Relaxed structures from a DFT study of an O vacancy in a stack of monoclinic ZrO2(010) between TiN(001) electrodes

They can include metastable forms and reference structures, such as a clean host or a free molecule. Learned potentials proposed many of the starting structures, and made any amorphous part.

A periodic cell (N60O111Ti60Zr56, net moment 0.5 μB), relaxed in r2SCAN:
287
Lattice="10.6607 0 0 3.6445 10.1684 0 0.1102 0.0105 29.9772" pbc="T T T"
Ti 3.113 0.692 0.046
Ti 9.569 1.562 0.01
N 7.549 1.986 0.03
Ti 5.539 2.47 0.025
N 5.825 4.504 0.033
N 12.302 5.336 0.031
Ti 10.232 5.801 0.025
Ti 7.863 4.076 0.051
Ti 3.741 4.926 0.071
Ti 6.168 6.574 0.07
Ti 12.57 7.363 0.098
N 10.57 7.88 0.061
Ti 8.506 8.267 0.068
N 6.432 8.743 0.054
Ti 4.437 9.116 0.064
Ti 10.832 10.055 0.082
Ti 1.033 1.099 2.049
Ti 9.952 3.626 2.026
Ti 5.179 0.269 2.081
N 3.104 0.694 2.086
N 9.628 1.531 2.088
Ti 7.565 1.965 2.132
N 5.487 2.386 2.084
Ti 3.41 2.821 2.083
N 1.35 3.219 2.062
N 7.889 4.075 2.086
Ti 5.81 4.482 2.127
N 3.732 4.919 2.116
Ti 12.31 5.332 2.119
N 10.252 5.758 2.1
Ti 8.189 6.198 2.118
N 6.126 6.612 2.116
Ti 4.057 7.035 2.112
N 12.64 7.456 2.131
Ti 10.579 7.875 2.14
N 8.507 8.312 2.127
Ti 6.434 8.742 2.129
N 4.364 9.156 2.108
Ti 12.943 9.595 2.054
N 10.886 10.005 2.136
N 5.176 0.257 4.201
Ti 3.098 0.685 4.186
N 1.038 1.104 4.193
Ti 9.64 1.523 4.212
N 7.565 1.945 4.224
Ti 5.49 2.373 4.202
N 3.421 2.795 4.186
Ti 1.34 3.215 4.213
N 9.948 3.636 4.206
Ti 7.896 4.054 4.226
N 5.812 4.485 4.221
Ti 3.733 4.907 4.204
N 12.329 5.334 4.232
Ti 10.264 5.743 4.222
N 8.195 6.179 4.213
Ti 6.128 6.601 4.212
N 4.057 7.031 4.208
Ti 12.641 7.462 4.22
N 10.575 7.875 4.244
Ti 8.515 8.306 4.221
N 6.438 8.73 4.219
Ti 4.354 9.171 4.212
N 12.961 9.577 4.224
Ti 10.909 9.992 4.239
Ti 5.17 0.258 6.301
N 3.107 0.67 6.323
Ti 1.047 1.113 6.325
N 9.636 1.515 6.346
Ti 7.56 1.914 6.316
N 5.495 2.357 6.331
Ti 3.424 2.769 6.287
N 1.357 3.214 6.316
N 7.879 4.043 6.314
Ti 5.81 4.48 6.336
N 3.746 4.907 6.295
N 10.265 5.746 6.331
Ti 8.204 6.164 6.306
N 6.131 6.604 6.306
Ti 4.056 7.041 6.29
N 12.653 7.452 6.331
N 8.507 8.292 6.324
Ti 6.445 8.72 6.316
N 4.377 9.156 6.32
N 10.894 9.984 6.327
Ti 9.943 3.629 6.382
Ti 12.345 5.331 6.368
Ti 10.575 7.863 6.366
Ti 12.974 9.569 6.39
Ti 3.785 4.899 8.342
N 5.175 0.232 8.401
Ti 3.144 0.694 8.444
Ti 9.635 1.537 8.41
Ti 5.453 2.294 8.413
N 3.43 2.78 8.38
Ti 1.405 3.177 8.373
Ti 7.86 3.992 8.359
Ti 10.196 5.709 8.378
N 8.206 6.142 8.374
Ti 6.133 6.62 8.365
N 4.075 7.04 8.376
Ti 12.747 7.449 8.384
Ti 8.442 8.315 8.373
Ti 4.451 9.143 8.369
Ti 10.831 10.024 8.362
N 1.046 1.128 8.464
N 7.547 1.884 8.48
N 5.824 4.464 8.456
N 12.357 5.34 8.496
N 10.564 7.847 8.507
N 6.448 8.712 8.518
N 9.922 3.629 8.601
N 13.004 9.564 8.563
O 3.841 4.89 10.423
O 6.213 6.577 10.411
O 3.052 0.553 10.46
O 1.257 3.34 10.48
O 7.769 3.713 10.53
O 8.415 8.268 10.545
O 4.496 9.314 10.502
O 11.009 9.834 10.452
O 5.535 2.43 10.617
O 12.585 7.496 10.624
O 9.561 1.524 10.713
Zr 5.821 4.604 10.651
Zr 1.97 5.375 10.682
O 10.421 5.685 10.655
Zr 10.321 7.826 10.662
Zr 13.186 9.507 10.782
Zr 9.719 3.752 10.964
Zr 6.419 8.529 10.987
Zr 7.155 1.549 11.249
Zr 1.562 1.463 11.316
O 10.75 3.071 12.679
O 5.57 4.747 12.727
O 5.251 7.561 12.722
O 12.316 9.896 12.714
O 0.6 0.377 12.811
O 6.026 0.495 12.761
O 8.528 5.014 12.787
O 2.425 5.245 12.786
O 10.591 7.6 12.758
O 6.912 9.578 12.775
O 2.717 2.262 12.875
O 7.973 2.416 12.992
Zr 4.323 1.14 13.626
Zr 9.731 1.364 13.697
Zr 4.18 6.062 13.708
Zr 9.538 6.26 13.921
Zr 6.99 4.023 14.031
Zr 1.543 3.741 14.055
Zr 10.864 9.259 14.076
Zr 5.511 9.035 14.175
O 4.99 2.814 14.625
O 3.843 7.825 14.8
O 9.129 8.041 14.764
O 10.381 2.71 15.116
O 10.874 5.248 15.063
O 3.39 0.23 15.234
O 8.705 0.281 15.246
O 5.491 5.293 15.23
O 2.868 5.171 15.267
O 8.145 5.323 15.313
O 0.728 0.137 15.418
O 6.06 0.235 15.409
O 2.317 2.741 15.597
O 6.539 7.924 15.643
O 11.845 7.927 15.565
O 7.515 2.865 15.703
Zr 4.098 3.776 16.234
Zr 8.302 9.032 16.342
Zr 13.612 8.976 16.277
Zr 9.299 3.794 16.4
Zr 12.021 6.177 16.706
Zr 2.054 1.062 16.798
Zr 7.389 1.09 16.816
Zr 6.647 6.188 16.766
O 3.922 2.088 17.422
O 3.017 7.237 17.413
O 8.367 7.268 17.444
O 9.145 2.138 17.564
O 10.553 4.809 17.748
O 5.224 4.76 17.781
O 2.542 4.761 17.914
O 7.88 4.792 17.947
O 4.267 9.815 17.886
O 9.615 9.845 17.896
O 6.928 9.862 17.921
O 12.279 9.853 17.949
O 1.154 2.151 18.25
O 6.536 2.147 18.329
O 5.685 7.209 18.291
O 11.051 7.223 18.277
Zr 3.936 6.116 18.901
Zr 9.303 6.166 18.923
Zr 10.088 1.024 18.995
Zr 4.774 1.075 18.98
Zr 6.578 3.899 19.392
Zr 11.908 3.89 19.374
Zr 5.675 8.946 19.374
Zr 11.021 8.963 19.424
O 4.788 2.855 20.001
O 10.124 2.789 20.086
O 3.917 7.862 20.074
O 9.267 7.887 20.094
O 2.659 5.28 20.45
O 0.834 0.164 20.495
O 3.505 0.156 20.481
O 6.176 0.191 20.542
O 5.332 5.298 20.467
O 8.017 5.269 20.46
O 10.669 5.257 20.49
O 8.811 0.174 20.587
O 2.149 2.779 20.828
O 6.596 7.929 20.947
O 7.39 2.832 21.008
O 11.896 7.88 20.97
Zr 3.9 3.876 21.508
Zr 9.237 3.835 21.551
Zr 13.697 8.85 21.581
Zr 8.385 8.944 21.576
Zr 2.117 1.017 21.956
Zr 11.945 6.112 22.046
Zr 6.622 6.161 21.97
Zr 7.427 1.098 22.122
O 3.929 2.105 22.547
O 9.128 2.175 22.794
O 2.969 7.164 22.771
O 8.349 7.275 22.809
O 5.263 4.685 22.97
O 10.562 4.683 23.029
O 4.272 9.782 22.984
O 9.558 9.977 23.014
O 2.556 4.634 23.101
O 7.866 4.787 23.095
O 1.14 2.127 23.347
O 6.904 9.962 23.407
O 5.601 7.096 23.472
O 12.174 9.984 23.485
O 10.955 7.187 23.556
O 6.401 2.173 23.958
Zr 10.265 1.005 24.167
Zr 3.946 5.944 24.242
Zr 9.311 5.936 24.178
Zr 4.511 1.238 24.274
Zr 6.582 4.061 24.595
Zr 10.593 8.974 24.579
Zr 12.049 3.717 24.655
Zr 5.71 8.682 24.754
O 3.169 2.498 25.382
O 10.446 2.513 25.528
O 2.347 5.492 25.54
O 5.548 0.045 25.614
O 0.986 0.132 25.587
O 4.985 4.599 25.555
O 10.646 4.914 25.61
O 4.234 7.44 25.648
O 8.01 5.108 25.703
O 9.704 7.352 25.712
O 7.072 7.963 25.85
O 12.026 8.671 25.942
Zr 11.575 6.625 26.51
Zr 8.11 6.716 27.253
Zr 3.723 3.168 27.375
Zr 10.082 3.655 27.402
Zr 1.247 0.928 27.543
Zr 5.324 0.253 27.731
O 5.49 2.376 27.739
O 1.47 3.113 27.696
Zr 4.321 6.962 27.685
O 3.264 0.915 27.752
O 9.835 1.444 27.824
Zr 12.791 9.543 27.802
O 10.21 5.782 27.863
O 4.312 9.127 27.937
O 3.765 5.038 27.988
O 6.246 6.559 27.971
O 12.824 7.387 27.966
O 8.648 8.44 28.027
O 10.942 10.172 27.968
N 1.152 1.097 29.829
N 3.533 2.857 29.835
N 10.043 3.662 29.769
N 5.264 0.308 29.934
N 8.298 6.206 29.885
N 4.173 7.045 29.922
N 13.028 9.578 29.925
Ti 1.453 3.311 29.961

A periodic cell (N60O111Ti60Zr56, net moment 0.6 μB), relaxed in r2SCAN:
287
Lattice="10.6607 0 0 3.6445 10.1684 0 0.1102 0.0105 29.9772" pbc="T T T"
Ti 9.596 1.538 0.003
Ti 5.538 2.449 0.006
N 3.433 2.8 -0.002
N 5.835 4.476 0.045
Ti 3.752 4.856 0.044
N 12.312 5.306 0.03
Ti 10.232 5.771 0.012
Ti 4.479 9.069 0.028
Ti 3.159 0.717 0.059
N 7.571 1.957 0.051
Ti 7.873 4.048 0.077
Ti 6.17 6.539 0.053
Ti 12.595 7.328 0.078
N 10.588 7.847 0.051
Ti 8.523 8.239 0.062
N 6.45 8.712 0.05
Ti 10.847 10.031 0.075
Ti 9.968 3.597 2.034
Ti 12.963 9.563 2.047
Ti 5.199 0.243 2.089
N 3.12 0.665 2.086
Ti 1.044 1.071 2.05
N 9.645 1.5 2.082
Ti 7.587 1.93 2.139
N 5.505 2.357 2.101
Ti 3.423 2.796 2.113
N 1.364 3.188 2.065
N 7.902 4.045 2.095
Ti 5.822 4.455 2.141
N 3.745 4.891 2.111
Ti 12.326 5.299 2.118
N 10.266 5.728 2.097
Ti 8.202 6.171 2.127
N 6.138 6.581 2.107
Ti 4.071 7.001 2.112
N 12.657 7.424 2.116
Ti 10.595 7.843 2.129
N 8.524 8.284 2.119
Ti 6.45 8.704 2.122
N 4.382 9.123 2.082
N 10.905 9.973 2.129
N 5.19 0.226 4.203
Ti 3.114 0.651 4.185
N 1.053 1.071 4.182
Ti 9.654 1.489 4.204
N 7.578 1.914 4.226
Ti 5.505 2.341 4.219
N 3.435 2.764 4.2
Ti 1.353 3.188 4.222
N 9.963 3.605 4.212
Ti 7.912 4.023 4.223
N 5.826 4.455 4.226
Ti 3.746 4.879 4.21
N 12.342 5.301 4.229
Ti 10.279 5.713 4.224
N 8.209 6.149 4.216
Ti 6.142 6.571 4.212
N 4.07 6.999 4.198
Ti 12.654 7.429 4.211
N 10.59 7.844 4.239
Ti 8.53 8.276 4.213
N 6.453 8.698 4.21
Ti 4.369 9.133 4.2
N 12.977 9.543 4.214
Ti 10.924 9.96 4.231
Ti 5.186 0.223 6.299
N 3.12 0.635 6.313
Ti 1.054 1.072 6.306
N 9.647 1.482 6.337
Ti 7.572 1.883 6.316
N 5.509 2.325 6.341
Ti 3.442 2.734 6.284
N 1.371 3.178 6.319
N 7.894 4.012 6.315
Ti 5.83 4.45 6.335
N 3.759 4.874 6.3
N 10.279 5.715 6.331
Ti 8.22 6.134 6.303
N 6.145 6.572 6.304
Ti 4.067 7.006 6.277
N 12.664 7.42 6.326
N 8.52 8.261 6.323
Ti 6.46 8.687 6.303
N 4.389 9.119 6.309
N 10.907 9.952 6.327
Ti 9.956 3.598 6.395
Ti 12.354 5.302 6.364
Ti 10.587 7.834 6.368
Ti 12.985 9.534 6.378
Ti 3.801 4.873 8.341
N 5.184 0.202 8.397
Ti 3.14 0.653 8.434
N 1.053 1.081 8.415
Ti 9.644 1.477 8.402
Ti 5.462 2.265 8.422
N 3.444 2.74 8.383
Ti 1.443 3.116 8.371
Ti 7.865 3.976 8.365
Ti 10.213 5.697 8.383
N 8.219 6.116 8.375
Ti 6.15 6.591 8.365
N 4.085 7 8.354
Ti 12.753 7.431 8.38
Ti 8.457 8.287 8.375
Ti 4.457 9.098 8.365
Ti 10.847 9.989 8.369
N 7.557 1.859 8.469
N 5.835 4.438 8.464
N 12.374 5.309 8.499
N 10.574 7.82 8.506
N 6.46 8.677 8.498
N 9.948 3.59 8.59
N 13.014 9.531 8.558
O 3.017 0.507 10.419
O 3.855 4.866 10.413
O 6.212 6.565 10.405
O 4.478 9.115 10.449
O 1.338 3.285 10.468
O 7.802 3.733 10.533
O 11.023 9.806 10.457
O 5.567 2.42 10.601
O 12.592 7.485 10.623
O 8.419 8.247 10.553
O 9.469 1.495 10.673
Zr 5.846 4.595 10.679
Zr 1.989 5.369 10.696
O 10.442 5.652 10.659
Zr 10.335 7.804 10.675
Zr 9.791 3.66 10.816
Zr 13.231 9.509 10.82
Zr 6.416 8.522 11.004
Zr 7.187 1.536 11.257
Zr 1.768 1.535 11.514
O 10.798 3.073 12.646
O 0.545 0.379 12.705
O 5.504 4.726 12.735
O 12.313 9.907 12.717
O 6.042 0.493 12.771
O 2.418 5.281 12.784
O 5.338 7.565 12.758
O 10.577 7.61 12.768
O 6.834 9.739 12.761
O 8.365 5.127 12.853
O 2.823 2.352 12.991
O 7.976 2.435 13.001
Zr 9.72 1.404 13.685
Zr 4.168 6.084 13.718
Zr 4.417 1.147 13.755
Zr 9.473 6.302 13.938
Zr 1.497 3.815 14.113
Zr 6.966 4.075 14.058
Zr 10.864 9.273 14.079
Zr 5.52 9.055 14.197
O 4.998 2.845 14.702
O 3.816 7.871 14.767
O 9.087 8.093 14.754
O 10.353 2.77 15.09
O 10.851 5.3 15.066
O 8.685 0.318 15.235
O 5.477 5.333 15.237
O 3.374 0.237 15.275
O 2.852 5.209 15.265
O 0.708 0.188 15.374
O 6.018 0.283 15.387
O 8.133 5.359 15.372
O 2.277 2.785 15.627
O 11.82 7.97 15.57
O 7.515 2.896 15.698
O 6.512 7.949 15.665
Zr 4.058 3.816 16.277
Zr 13.594 9.021 16.27
Zr 9.278 3.829 16.421
Zr 8.285 9.051 16.378
Zr 11.993 6.225 16.727
Zr 2.032 1.084 16.814
Zr 7.369 1.13 16.816
Zr 6.626 6.211 16.792
O 3.878 2.121 17.443
O 3.003 7.277 17.408
O 8.345 7.296 17.459
O 9.122 2.163 17.562
O 5.196 4.799 17.797
O 10.535 4.848 17.751
O 2.525 4.799 17.908
O 4.255 9.848 17.865
O 6.914 9.886 17.94
O 9.598 9.88 17.886
O 12.258 9.882 17.923
O 7.859 4.817 17.965
O 1.136 2.182 18.243
O 6.493 2.191 18.3
O 5.669 7.234 18.312
O 11.028 7.26 18.273
Zr 3.913 6.159 18.917
Zr 9.279 6.194 18.949
Zr 4.755 1.104 18.995
Zr 10.076 1.051 18.994
Zr 6.552 3.93 19.407
Zr 11.893 3.91 19.378
Zr 5.666 8.969 19.406
Zr 11.001 9.001 19.424
O 4.775 2.876 20.02
O 10.12 2.825 20.06
O 3.898 7.896 20.08
O 9.251 7.917 20.108
O 2.634 5.315 20.443
O 0.823 0.194 20.504
O 3.488 0.175 20.488
O 6.15 0.225 20.53
O 8.806 0.186 20.534
O 5.304 5.311 20.515
O 7.988 5.309 20.468
O 10.644 5.288 20.477
O 2.144 2.81 20.821
O 7.407 2.839 20.93
O 6.585 7.931 20.949
O 11.876 7.916 20.953
Zr 3.864 3.898 21.524
Zr 9.206 3.854 21.539
Zr 13.67 8.911 21.577
Zr 8.346 8.969 21.604
Zr 2.125 1.036 21.995
Zr 11.9 6.145 22.021
Zr 6.604 6.168 22.019
Zr 7.401 1.135 22.105
O 3.89 2.15 22.567
O 9.146 2.16 22.715
O 2.913 7.229 22.763
O 8.309 7.273 22.83
O 10.52 4.699 23.003
O 4.262 9.801 23
O 9.563 9.974 23.006
O 2.504 4.706 23.087
O 5.184 4.723 23.07
O 7.831 4.751 23.091
O 1.08 2.165 23.313
O 5.55 7.175 23.448
O 6.897 9.964 23.359
O 10.909 7.18 23.527
O 12.179 9.985 23.451
O 6.489 2.229 23.68
Zr 10.224 1.05 24.145
Zr 9.258 5.9 24.166
Zr 3.876 6.067 24.212
Zr 4.688 1.365 24.279
Zr 10.607 8.96 24.536
Zr 12.021 3.745 24.613
Zr 6.431 4.05 24.676
Zr 5.69 8.797 24.695
O 2.977 2.601 25.285
O 10.321 2.552 25.493
O 2.314 5.583 25.546
O 5.631 0.035 25.602
O 0.968 0.205 25.591
O 10.619 4.928 25.613
O 4.177 7.57 25.607
O 4.928 4.885 25.713
O 7.931 5.134 25.701
O 9.673 7.354 25.686
O 7.033 8.029 25.838
O 12.006 8.672 25.948
Zr 11.524 6.632 26.531
Zr 4.045 3.253 26.957
Zr 8.046 6.808 27.147
Zr 10.101 3.625 27.374
Zr 1.339 0.952 27.546
Zr 4.308 6.862 27.545
O 3.354 0.987 27.635
Zr 5.379 0.282 27.68
O 1.406 3.107 27.724
O 9.869 1.413 27.818
Zr 12.855 9.527 27.768
O 5.577 2.379 27.93
O 10.181 5.755 27.873
O 4.353 9.111 27.932
O 3.783 4.97 28.013
O 6.232 6.561 27.972
O 12.862 7.365 27.95
O 8.668 8.458 28.028
O 10.992 10.149 27.991
N 1.189 1.066 29.825
N 10.052 3.633 29.791
N 5.287 0.282 29.931
Ti 1.472 3.281 29.943
N 8.302 6.18 29.916
N 4.189 7.011 29.894
N 13.049 9.551 29.905

A periodic cell (N60O111Ti60Zr56, net moment 0.5 μB), relaxed in HSE06:
287
Lattice="10.6607 0 0 3.6445 10.1684 0 0.1102 0.0105 29.9772" pbc="T T T"
Ti 9.584 1.514 0.048
Ti 5.533 2.434 0.033
N 3.433 2.771 0.043
Ti 1.373 3.274 0.021
N 5.844 4.454 0.049
Ti 10.223 5.721 0.041
N 8.199 6.121 0.014
Ti 3.181 0.724 0.103
N 7.574 1.916 0.085
Ti 7.877 4.028 0.124
Ti 3.774 4.803 0.069
N 12.324 5.269 0.065
Ti 6.192 6.466 0.082
Ti 12.554 7.277 0.123
N 10.584 7.809 0.077
Ti 8.557 8.153 0.098
N 6.437 8.681 0.088
Ti 4.52 9.018 0.062
Ti 10.816 10.027 0.099
Ti 9.96 3.535 2.034
Ti 12.946 9.57 2.041
Ti 5.212 0.22 2.093
N 3.124 0.636 2.106
Ti 1.039 1.028 2.099
N 9.645 1.468 2.108
N 5.505 2.328 2.115
N 1.367 3.153 2.09
N 7.904 4.01 2.123
N 3.745 4.864 2.125
Ti 12.334 5.268 2.144
N 10.27 5.692 2.12
N 6.143 6.545 2.118
Ti 4.085 6.979 2.142
N 12.657 7.401 2.129
N 8.528 8.251 2.129
Ti 6.469 8.66 2.148
N 4.381 9.093 2.088
N 10.906 9.936 2.149
Ti 7.593 1.891 2.172
Ti 3.427 2.77 2.153
Ti 5.825 4.42 2.16
Ti 8.195 6.141 2.176
Ti 10.591 7.816 2.155
N 5.191 0.199 4.209
Ti 3.111 0.627 4.185
N 1.057 1.042 4.191
Ti 9.665 1.456 4.202
N 7.579 1.889 4.23
Ti 5.501 2.319 4.227
N 3.436 2.74 4.209
Ti 1.348 3.17 4.225
N 9.965 3.575 4.225
Ti 7.927 3.989 4.231
N 5.826 4.427 4.235
Ti 3.734 4.847 4.222
N 12.345 5.272 4.238
Ti 10.292 5.671 4.25
N 8.211 6.115 4.235
Ti 6.141 6.533 4.217
N 4.072 6.964 4.206
Ti 12.643 7.4 4.19
Ti 8.542 8.244 4.208
N 6.455 8.668 4.21
Ti 4.354 9.106 4.212
N 12.977 9.512 4.217
N 10.591 7.813 4.252
Ti 10.938 9.933 4.257
Ti 5.193 0.193 6.29
N 3.121 0.605 6.311
Ti 1.049 1.04 6.273
N 9.646 1.45 6.328
Ti 7.564 1.849 6.298
N 5.513 2.297 6.338
Ti 3.455 2.701 6.265
N 1.372 3.15 6.318
N 7.895 3.986 6.306
Ti 5.845 4.438 6.34
N 3.766 4.848 6.296
N 10.28 5.693 6.321
Ti 8.226 6.112 6.287
N 6.145 6.55 6.301
Ti 4.068 6.984 6.253
N 12.661 7.391 6.315
N 8.522 8.236 6.321
Ti 6.47 8.649 6.301
N 4.387 9.093 6.308
N 10.903 9.923 6.323
Ti 9.946 3.585 6.423
Ti 12.359 5.296 6.367
Ti 10.575 7.81 6.368
Ti 12.968 9.483 6.402
Ti 1.465 3.065 8.344
Ti 7.863 3.946 8.349
Ti 3.807 4.851 8.32
N 4.079 6.983 8.332
Ti 4.469 9.072 8.346
Ti 10.834 9.984 8.345
N 5.179 0.18 8.381
Ti 3.15 0.628 8.417
N 1.048 1.059 8.367
Ti 9.642 1.456 8.368
Ti 5.46 2.247 8.398
N 3.447 2.714 8.364
Ti 10.21 5.662 8.361
N 8.224 6.092 8.357
Ti 6.145 6.566 8.35
Ti 12.771 7.404 8.372
Ti 8.431 8.267 8.363
N 7.563 1.836 8.451
N 5.835 4.417 8.457
N 12.379 5.276 8.488
N 10.571 7.8 8.493
N 6.454 8.658 8.493
N 13.012 9.512 8.541
N 9.961 3.554 8.557
O 2.973 0.49 10.391
O 1.365 3.244 10.442
O 3.863 4.853 10.384
O 6.192 6.559 10.385
O 4.451 9.098 10.449
O 10.996 9.787 10.441
O 7.826 3.746 10.527
O 8.406 8.224 10.532
O 5.6 2.414 10.587
O 10.452 5.624 10.643
O 12.57 7.456 10.601
Zr 10.315 7.769 10.647
O 9.458 1.472 10.654
Zr 9.825 3.611 10.717
Zr 5.858 4.582 10.657
Zr 2 5.347 10.667
Zr 13.192 9.483 10.742
Zr 6.399 8.516 10.981
Zr 7.199 1.522 11.261
Zr 1.801 1.528 11.564
O 10.828 3.085 12.621
O 5.507 4.73 12.724
O 6.82 9.783 12.747
O 12.308 9.95 12.684
O 0.578 0.427 12.768
O 6.047 0.522 12.789
O 2.443 5.286 12.767
O 5.355 7.584 12.76
O 10.546 7.642 12.754
O 8.302 5.218 12.904
O 2.864 2.377 12.998
O 7.979 2.469 12.978
Zr 9.707 1.451 13.649
Zr 4.19 6.094 13.707
Zr 4.429 1.171 13.772
Zr 9.477 6.331 13.952
Zr 1.508 3.838 14.103
Zr 6.974 4.117 14.059
Zr 10.887 9.295 14.066
Zr 5.538 9.07 14.197
O 5.006 2.853 14.733
O 3.854 7.88 14.775
O 9.144 8.103 14.798
O 10.879 5.327 15.047
O 10.355 2.796 15.069
O 8.717 0.334 15.218
O 2.878 5.215 15.249
O 5.505 5.35 15.224
O 3.405 0.251 15.282
O 0.762 0.163 15.424
O 6.053 0.286 15.392
O 8.162 5.37 15.404
O 2.285 2.803 15.618
O 6.56 7.962 15.647
O 11.865 7.99 15.55
O 7.551 2.908 15.677
Zr 4.059 3.831 16.271
Zr 13.615 9.035 16.26
Zr 9.288 3.837 16.415
Zr 8.302 9.07 16.38
Zr 11.999 6.261 16.723
Zr 2.046 1.113 16.819
Zr 7.388 1.157 16.806
Zr 6.64 6.239 16.79
O 2.992 7.308 17.417
O 3.861 2.161 17.466
O 8.327 7.332 17.486
O 9.118 2.192 17.573
O 10.531 4.884 17.741
O 5.191 4.834 17.787
O 2.515 4.846 17.904
O 4.258 9.884 17.893
O 6.922 9.922 17.939
O 9.602 9.917 17.891
O 12.262 9.92 17.92
O 7.857 4.85 17.967
O 1.125 2.216 18.229
O 11.01 7.297 18.243
O 6.477 2.227 18.267
O 5.653 7.27 18.285
Zr 3.923 6.184 18.902
Zr 9.284 6.221 18.937
Zr 4.768 1.138 18.988
Zr 10.087 1.083 18.991
Zr 11.893 3.94 19.367
Zr 6.556 3.951 19.399
Zr 5.675 8.998 19.392
Zr 11.009 9.025 19.411
O 4.805 2.89 20.042
O 10.149 2.845 20.068
O 3.936 7.907 20.088
O 9.284 7.935 20.118
O 2.645 5.335 20.436
O 0.842 0.204 20.51
O 3.504 0.202 20.49
O 6.171 0.237 20.527
O 8.828 0.195 20.539
O 5.315 5.327 20.499
O 7.993 5.33 20.455
O 10.653 5.311 20.459
O 2.163 2.842 20.799
O 7.438 2.85 20.891
O 11.919 7.929 20.909
O 6.612 7.953 20.915
Zr 3.861 3.93 21.509
Zr 9.204 3.885 21.515
Zr 13.687 8.918 21.541
Zr 8.356 8.989 21.581
Zr 2.124 1.095 21.986
Zr 6.602 6.216 22.004
Zr 11.901 6.185 22.015
Zr 7.4 1.168 22.103
O 3.862 2.204 22.581
O 9.127 2.209 22.71
O 2.883 7.276 22.78
O 8.268 7.308 22.82
O 10.521 4.742 22.978
O 7.833 4.784 23.049
O 4.212 9.851 23.008
O 9.536 10.002 23.007
O 2.497 4.751 23.082
O 5.174 4.78 23.051
O 1.067 2.204 23.317
O 5.502 7.225 23.417
O 6.842 10.032 23.354
O 10.868 7.244 23.475
O 12.13 10.082 23.523
O 6.459 2.264 23.624
Zr 9.262 5.939 24.125
Zr 10.191 1.129 24.152
Zr 3.858 6.097 24.217
Zr 4.69 1.368 24.256
Zr 12.004 3.787 24.61
Zr 6.404 4.082 24.606
Zr 5.531 8.893 24.61
Zr 10.607 9.004 24.56
O 2.952 2.638 25.318
O 10.33 2.596 25.512
O 2.282 5.603 25.538
O 5.648 0.089 25.617
O 0.863 0.218 25.609
O 10.576 4.962 25.592
O 7.829 5.307 25.598
O 4.197 7.556 25.634
O 4.909 4.884 25.674
O 9.652 7.378 25.662
O 6.97 8.318 25.791
O 11.969 8.659 25.979
Zr 11.494 6.631 26.547
Zr 4.099 3.286 26.904
Zr 7.852 7.025 26.914
Zr 10.151 3.622 27.44
Zr 1.335 0.924 27.606
Zr 4.268 6.873 27.614
Zr 5.355 0.252 27.73
O 3.328 0.91 27.687
O 9.876 1.379 27.849
O 1.405 3.047 27.803
Zr 12.833 9.525 27.828
O 5.54 2.336 27.93
O 10.349 5.666 27.94
O 3.81 4.953 28.024
O 6.219 6.592 27.97
O 12.846 7.358 27.973
O 4.335 9.094 27.979
O 10.967 10.111 28.024
O 8.666 8.403 28.055
N 10.062 3.591 29.826
N 5.272 0.251 29.948
N 1.196 1.011 29.859
N 4.193 6.993 29.913
N 13.032 9.524 29.934
